Relaxed structures: OsTlO3

In OsTlO3, a fraction x of the Os atoms was replaced by Fe. Every composition used one cell of 10 atoms with 2 of these sites, and the atoms and the lattice relaxed.

OsTlO3 (R-3), relaxed in PBEsol (VASP):
{"group": "R-3", "cell": {"a": 5.371, "c": 19.545}, "sites": [["O", "18f", 0.0003, 0.3863, 0.9476], ["Os", "6c", 0, 0, 0.3335], ["Tl", "6c", 0, 0, 0.1254]]}

FeTlO3 (R-3), spin-polarized, not the ground state, relaxed in PBEsol (VASP):
{"group": "R-3", "cell": {"a": 4.931, "c": 19.597}, "sites": [["Fe", "6c", 0, 0, 0.3333], ["O", "18f", 0.0006, 0.3859, 0.0524], ["Tl", "6c", 0, 0, 0.1202]]}
